Relaxed structures from a DFT study of one Ni atom on free-standing monolayer 1H-MoS2 with one S vacancy in the upper face, at 4% biaxial tension

They can include metastable forms and reference structures, such as a clean host or a free molecule. Learned potentials proposed many of the starting structures, and made any amorphous part.

A slab (Mo27NiS53, net moment 2 μB), relaxed in r2SCAN+rVV10:
81
Lattice="14.8468 8.5718 0 -14.8468 8.5718 0 0 0 17" pbc="T T F"
Ni -1.684 0.971 6.504
S 1.677 2.847 7.417
S -4.955 2.86 7.447
S -1.65 2.904 7.364
S -9.909 5.72 7.445
S 0.012 5.722 7.447
S 11.507 8.547 7.363
S -14.831 8.563 7.427
S -11.552 8.599 7.416
S -4.95 14.271 7.447
S -1.627 14.266 7.417
S 1.622 14.275 7.416
S -6.603 5.719 7.454
S -3.304 5.721 7.454
S 3.307 5.715 7.456
S 6.6 5.713 7.459
S -8.251 8.575 7.455
S -4.95 8.573 7.461
S -1.648 8.57 7.459
S 1.653 8.574 7.459
S 4.946 8.571 7.461
S 8.24 8.572 7.454
S -9.891 11.43 7.457
S -6.599 11.424 7.459
S -3.296 11.421 7.457
S 0.003 11.421 7.457
S 3.293 11.429 7.455
S 6.592 11.429 7.454
Mo 1.644 0.952 8.92
Mo 0.027 3.791 8.936
Mo -11.584 6.687 8.937
Mo -3.27 15.224 8.936
Mo -0.003 15.243 8.92
Mo -1.628 0.94 8.951
Mo -6.602 3.811 8.966
Mo -3.307 3.807 8.961
Mo 3.304 3.803 8.967
Mo -8.259 6.671 8.968
Mo -4.95 6.667 8.975
Mo -1.646 6.66 8.97
Mo 1.655 6.666 8.973
Mo 4.951 6.665 8.979
Mo 8.255 6.666 8.97
Mo -9.908 9.524 8.969
Mo -6.603 9.522 8.978
Mo -3.298 9.522 8.979
Mo 0.003 9.522 8.978
Mo 3.298 9.528 8.978
Mo 6.597 9.524 8.975
Mo 9.896 9.532 8.961
Mo -8.245 12.379 8.978
Mo -4.946 12.376 8.973
Mo -1.642 12.38 8.967
Mo 1.644 12.389 8.969
Mo 4.939 12.387 8.968
S -1.608 2.813 10.441
S 11.606 8.557 10.441
S 1.623 2.808 10.459
S -4.946 2.855 10.48
S -9.931 5.732 10.47
S -6.608 5.714 10.487
S -3.295 5.705 10.488
S 0.007 5.691 10.475
S 3.298 5.706 10.493
S 6.607 5.715 10.493
S -11.614 8.568 10.462
S -8.262 8.568 10.491
S -4.95 8.57 10.496
S -1.647 8.563 10.493
S 1.652 8.569 10.496
S 4.949 8.573 10.496
S 8.258 8.572 10.488
S -9.901 11.424 10.492
S -6.596 11.427 10.496
S -3.293 11.433 10.493
S 0.002 11.433 10.492
S 3.295 11.442 10.492
S 6.594 11.436 10.487
S -4.926 14.291 10.475
S -1.621 14.333 10.459
S 1.619 14.345 10.462

A slab (Mo27NiS53), relaxed in r2SCAN+rVV10:
81
Lattice="14.8468 8.5718 0 -14.8468 8.5718 0 0 0 17" pbc="T T F"
Ni -0.002 1.929 6.718
S -1.803 2.878 7.073
S 1.8 2.878 7.073
S -0.001 17.023 7.138
S -6.609 5.72 7.241
S -3.327 5.738 7.224
S 3.325 5.738 7.224
S 6.607 5.72 7.24
S -0.001 5.754 7.186
S -11.503 8.568 7.151
S -8.237 8.574 7.235
S -4.954 8.579 7.245
S -1.655 8.584 7.234
S 1.653 8.584 7.234
S 4.952 8.579 7.245
S 8.235 8.574 7.235
S 11.5 8.568 7.15
S -9.856 11.437 7.231
S -6.588 11.43 7.242
S -3.299 11.423 7.239
S -0.001 11.422 7.239
S 3.297 11.423 7.239
S 6.586 11.43 7.243
S 9.854 11.437 7.231
S -1.639 14.249 7.188
S 1.637 14.249 7.188
S -4.955 14.28 7.226
S 4.952 14.28 7.226
Mo -0.001 3.822 8.636
Mo -13.147 9.478 8.614
Mo 13.145 9.478 8.614
Mo -3.332 3.82 8.727
Mo 3.329 3.82 8.727
Mo -1.655 6.669 8.733
Mo 1.652 6.669 8.733
Mo 11.569 6.678 8.704
Mo -9.897 9.522 8.738
Mo 9.895 9.522 8.737
Mo -0.001 15.212 8.686
Mo 3.276 15.25 8.704
Mo -8.257 6.672 8.754
Mo -4.958 6.673 8.757
Mo 4.956 6.673 8.757
Mo 8.254 6.672 8.754
Mo -6.599 9.528 8.764
Mo -3.3 9.527 8.762
Mo -0.001 9.523 8.756
Mo 3.298 9.527 8.762
Mo 6.597 9.528 8.764
Mo -8.232 12.386 8.759
Mo -4.94 12.383 8.757
Mo -1.647 12.379 8.75
Mo 1.645 12.38 8.75
Mo 4.938 12.383 8.757
Mo 8.23 12.386 8.759
S -1.61 2.793 10.13
S 1.608 2.793 10.13
S -0.001 5.683 10.222
S -11.613 8.566 10.221
S 11.612 8.566 10.221
S -1.626 14.342 10.232
S 1.623 14.343 10.232
S -4.95 2.857 10.261
S 4.948 2.857 10.261
S -9.932 5.733 10.253
S -6.611 5.72 10.277
S -3.296 5.707 10.259
S 3.294 5.707 10.259
S 6.609 5.72 10.277
S 9.93 5.734 10.253
S -8.263 8.575 10.273
S -4.95 8.573 10.282
S -1.649 8.56 10.27
S 1.647 8.56 10.27
S 4.948 8.573 10.282
S 8.261 8.575 10.273
S -6.589 11.435 10.281
S -3.294 11.437 10.278
S -0.001 11.43 10.274
S 3.291 11.437 10.278
S 6.587 11.435 10.281

A slab (Mo27NiS53, net moment 2 μB), relaxed in r2SCAN+rVV10:
81
Lattice="14.8468 8.5718 0 -14.8468 8.5718 0 0 0 17" pbc="T T F"
S -1.663 2.865 6.948
S 1.661 2.867 6.945
S -11.534 8.579 6.945
S 11.532 8.579 6.949
S -1.653 14.27 6.947
S 1.65 14.271 6.944
S -0.002 0 6.975
S -4.952 2.858 6.994
S 4.95 2.858 6.992
S -9.896 5.713 6.986
S -6.598 5.714 6.995
S -3.303 5.715 6.993
S -0.002 5.717 6.988
S 3.3 5.716 6.991
S 6.597 5.715 6.995
S 9.895 5.714 6.989
S -8.247 8.573 6.992
S -4.95 8.571 7
S -1.652 8.572 6.996
S 1.649 8.573 6.994
S 4.948 8.572 6.998
S 8.246 8.573 6.993
S -6.6 11.428 6.995
S -3.301 11.427 6.993
S -0.001 11.427 6.993
S 3.298 11.427 6.992
S 6.598 11.427 6.995
Mo -1.662 0.958 8.448
Mo 1.662 0.96 8.444
Mo 0 15.224 8.444
Mo -6.601 3.809 8.514
Mo -3.295 3.805 8.505
Mo -0.001 3.786 8.483
Mo 3.293 3.806 8.503
Mo 6.598 3.81 8.513
Mo -11.568 6.678 8.481
Mo -8.251 6.669 8.509
Mo -4.949 6.664 8.516
Mo -1.652 6.664 8.51
Mo 1.649 6.665 8.509
Mo 4.947 6.665 8.514
Mo 8.249 6.669 8.51
Mo 11.566 6.679 8.484
Mo -9.906 9.521 8.503
Mo -6.602 9.524 8.515
Mo -3.299 9.526 8.516
Mo 0 9.523 8.513
Mo 3.297 9.526 8.514
Mo 6.6 9.524 8.515
Mo 9.903 9.522 8.505
Mo -4.948 12.382 8.51
Mo -1.65 12.388 8.504
Mo 1.648 12.389 8.503
Mo 4.946 12.382 8.509
S -1.62 2.809 10
S 1.619 2.809 9.999
S -4.945 2.854 10.025
S 4.941 2.854 10.022
S -9.918 5.725 10.013
S -6.603 5.714 10.032
S -3.295 5.706 10.03
S -0.001 5.692 10.013
S 3.292 5.707 10.028
S 6.6 5.715 10.031
S 9.915 5.726 10.014
S -11.606 8.569 9.999
S -8.26 8.571 10.029
S -4.95 8.571 10.033
S -1.649 8.569 10.031
S 1.648 8.569 10.031
S 4.948 8.571 10.032
S 8.256 8.571 10.029
S 11.602 8.57 10.001
S -6.598 11.432 10.031
S -3.296 11.438 10.029
S 0 11.436 10.023
S 3.294 11.438 10.028
S 6.595 11.431 10.031
S -1.624 14.337 9.999
S 1.623 14.337 9.999
Ni 0.006 17.139 10.056

A slab (Mo27NiS53, net moment 2 μB), relaxed in r2SCAN+rVV10:
81
Lattice="14.8468 8.5718 0 -14.8468 8.5718 0 0 0 17" pbc="T T F"
Ni 13.175 7.608 6.717
S 0.103 0.059 7.137
S 11.451 8.692 7.073
S -1.594 14.144 7.073
S -4.98 2.89 7.232
S -1.671 2.899 7.15
S 1.686 2.866 7.188
S 4.954 2.86 7.239
S -9.892 5.713 7.226
S -6.607 5.724 7.243
S -3.31 5.724 7.236
S 0.001 5.721 7.226
S 3.304 5.716 7.24
S 6.584 5.711 7.235
S 9.862 5.694 7.187
S -11.522 8.6 7.188
S -8.245 8.575 7.24
S -4.955 8.564 7.246
S -1.651 8.56 7.241
S 1.653 8.56 7.243
S 4.939 8.571 7.246
S 8.212 8.582 7.225
S -6.609 11.418 7.235
S -3.308 11.393 7.224
S 0.013 11.387 7.232
S 3.302 11.416 7.236
S 6.588 11.434 7.241
S 1.675 14.247 7.15
Mo -1.637 1.019 8.613
Mo 11.535 6.66 8.635
Mo 0.064 15.217 8.613
Mo 1.671 0.965 8.685
Mo -3.3 3.812 8.737
Mo 0 3.784 8.704
Mo -11.57 6.68 8.704
Mo 8.242 6.668 8.734
Mo 9.871 9.545 8.727
Mo -1.645 12.349 8.727
Mo -4.951 12.376 8.734
Mo 1.651 12.38 8.737
Mo -6.613 3.822 8.76
Mo 3.301 3.807 8.751
Mo 6.598 3.809 8.757
Mo -8.257 6.674 8.758
Mo -4.955 6.665 8.765
Mo -1.653 6.657 8.755
Mo 1.651 6.657 8.758
Mo 4.945 6.665 8.763
Mo -9.9 9.527 8.751
Mo -6.603 9.522 8.763
Mo -3.302 9.513 8.758
Mo 0.003 9.506 8.759
Mo 3.295 9.521 8.765
Mo 6.587 9.527 8.758
Mo 4.939 12.384 8.755
S 11.622 8.568 10.13
S -1.616 14.353 10.13
S -1.614 2.803 10.22
S 1.611 2.806 10.232
S 9.924 5.73 10.223
S -11.611 8.565 10.232
S 1.62 14.345 10.22
S -4.95 2.856 10.261
S 4.946 2.856 10.274
S -6.611 5.72 10.282
S -3.297 5.7 10.273
S -0.002 5.675 10.253
S 3.294 5.704 10.279
S 6.608 5.718 10.271
S -8.26 8.573 10.279
S -4.952 8.57 10.283
S -1.651 8.558 10.278
S 1.648 8.558 10.282
S 4.946 8.571 10.283
S 8.255 8.571 10.26
S -6.591 11.436 10.271
S -3.296 11.436 10.26
S -0.002 11.429 10.261
S 3.288 11.439 10.274
S 6.586 11.436 10.278
S 4.914 14.305 10.253

A slab (Mo27NiS53, net moment 2 μB), relaxed in r2SCAN+rVV10:
81
Lattice="14.8468 8.5718 0 -14.8468 8.5718 0 0 0 17" pbc="T T F"
Ni 0.002 0.001 6.945
S -1.62 2.808 7.001
S 1.619 2.81 7.001
S -4.944 2.853 6.978
S 4.942 2.853 6.977
S -9.918 5.725 6.986
S -6.603 5.714 6.969
S -3.295 5.705 6.972
S -0.001 5.692 6.988
S 3.292 5.707 6.972
S 6.601 5.715 6.97
S 9.916 5.726 6.988
S -11.606 8.57 7
S -8.259 8.57 6.971
S -4.95 8.571 6.968
S -1.65 8.568 6.969
S 1.648 8.568 6.969
S 4.948 8.571 6.968
S 8.257 8.571 6.973
S 11.602 8.57 7.002
S -6.598 11.432 6.969
S -3.296 11.438 6.971
S -0.001 11.436 6.976
S 3.294 11.438 6.971
S 6.596 11.431 6.97
S -1.625 14.337 7.001
S 1.622 14.337 7
Mo -6.601 3.809 8.488
Mo -3.295 3.804 8.497
Mo -0.001 3.786 8.518
Mo 3.293 3.805 8.497
Mo 6.598 3.81 8.487
Mo -11.568 6.678 8.517
Mo -8.251 6.669 8.491
Mo -4.949 6.663 8.485
Mo -1.652 6.663 8.491
Mo 1.649 6.664 8.491
Mo 4.947 6.665 8.485
Mo 8.249 6.669 8.492
Mo 11.566 6.679 8.518
Mo -9.905 9.521 8.496
Mo -6.602 9.524 8.485
Mo -3.299 9.526 8.485
Mo 0 9.523 8.486
Mo 3.297 9.526 8.484
Mo 6.6 9.524 8.486
Mo 9.903 9.522 8.498
Mo -4.947 12.382 8.491
Mo -1.649 12.388 8.496
Mo 1.648 12.388 8.495
Mo 4.946 12.382 8.491
Mo -1.663 0.959 8.555
Mo 1.662 0.96 8.555
Mo 0 15.225 8.554
S 0 -0.001 10.025
S -4.952 2.858 10.008
S 4.949 2.858 10.007
S -9.897 5.713 10.013
S -6.598 5.714 10.006
S -3.303 5.715 10.009
S -0.001 5.716 10.013
S 3.3 5.716 10.008
S 6.596 5.714 10.006
S 9.894 5.713 10.013
S -8.247 8.573 10.008
S -4.95 8.571 10.001
S -1.651 8.573 10.005
S 1.649 8.573 10.005
S 4.948 8.572 10.001
S 8.245 8.573 10.009
S -6.6 11.428 10.005
S -3.3 11.427 10.007
S -0.001 11.427 10.006
S 3.298 11.426 10.007
S 6.598 11.428 10.006
S -1.664 2.865 10.054
S 1.662 2.866 10.055
S -11.534 8.578 10.054
S 11.532 8.579 10.054
S -1.652 14.27 10.053
S 1.65 14.271 10.054

A slab (Mo27NiS53), relaxed in r2SCAN+rVV10:
81
Lattice="14.8468 8.5718 0 -14.8468 8.5718 0 0 0 17" pbc="T T F"
S -1.708 2.869 6.891
S 1.706 2.87 6.89
S -0.001 5.768 6.949
S -1.682 14.247 6.949
S 1.68 14.247 6.949
S -6.6 5.705 6.978
S -3.32 5.736 6.963
S 3.317 5.736 6.963
S 6.598 5.705 6.978
S -11.392 8.554 6.972
S -8.177 8.553 6.983
S -4.936 8.568 6.971
S -1.651 8.573 6.963
S 1.649 8.573 6.963
S 4.934 8.568 6.971
S 8.175 8.553 6.983
S 11.39 8.554 6.972
S -9.847 11.414 7.001
S -6.588 11.418 6.98
S -3.319 11.403 6.964
S -0.001 11.414 6.976
S 3.317 11.403 6.964
S 6.585 11.418 6.98
S 9.845 11.414 7
S -4.975 14.269 6.996
S 4.973 14.269 6.996
Ni -0.001 1.525 7.395
Mo -0.001 3.908 8.445
Mo -3.341 3.853 8.481
Mo 3.339 3.853 8.481
Mo -11.516 6.652 8.502
Mo -8.215 6.658 8.509
Mo -4.95 6.671 8.491
Mo -1.655 6.679 8.484
Mo 1.653 6.679 8.484
Mo 4.948 6.671 8.491
Mo 8.213 6.658 8.509
Mo 11.514 6.652 8.502
Mo -9.78 9.49 8.528
Mo -6.56 9.515 8.505
Mo -3.295 9.513 8.49
Mo -0.001 9.512 8.485
Mo 3.293 9.513 8.49
Mo 6.558 9.515 8.505
Mo 9.778 9.49 8.528
Mo -1.688 12.344 8.483
Mo 1.686 12.344 8.483
Mo -8.222 12.38 8.505
Mo -4.953 12.355 8.501
Mo 4.951 12.355 8.501
Mo 8.22 12.38 8.505
Mo -0.001 14.982 8.496
Mo -12.778 9.631 8.562
Mo 12.776 9.631 8.562
S -0.001 0.067 9.069
S -1.699 2.962 10.003
S 1.697 2.962 10.003
S -6.588 5.707 10.025
S -3.314 5.732 10.008
S -0.001 5.747 10.007
S 3.312 5.732 10.009
S 6.586 5.707 10.025
S -8.159 8.547 10.047
S 8.157 8.547 10.046
S -4.923 8.562 10.02
S -1.646 8.568 10.008
S 1.644 8.569 10.008
S 4.921 8.563 10.02
S -9.863 11.444 10.015
S -6.583 11.42 10.027
S -3.307 11.401 10.019
S -0.001 11.41 9.992
S 3.305 11.401 10.019
S 6.581 11.42 10.027
S 9.861 11.444 10.015
S -1.685 14.228 10.028
S 1.683 14.228 10.028
S -4.969 14.26 10.013
S 4.967 14.26 10.013
S -11.372 8.507 10.11
S 11.37 8.507 10.109
